Relaxed structures: Ag3In with Fe on 2 of 15 Ag sites and Sn on 2 of 5 In sites

The cell and atoms relaxed within their starting symmetry. The learned potential PET-MAD chose the sites of any additives.

The crystal (Ag13Fe2In3Sn2), relaxed in r2SCAN:
{"group": "C2/m", "cell": {"a": 17.509, "b": 5.834, "c": 7.28, "beta": 104.29}, "sites": [["Ag", "2d", 0, 0.5, 0.5], ["Ag", "4i", 0.1044, 0, 0.8829], ["Ag", "4i", 0.2019, 0.5, 0.2842], ["Ag", "8j", 0.0472, 0.2514, 0.1912], ["Ag", "8j", 0.1503, 0.249, 0.5796], ["Fe", "4e", 0.25, 0.25, 0], ["In", "2c", 0, 0, 0.5], ["In", "4i", 0.1073, 0.5, 0.8914], ["Sn", "4i", 0.202, 0, 0.2717]]}
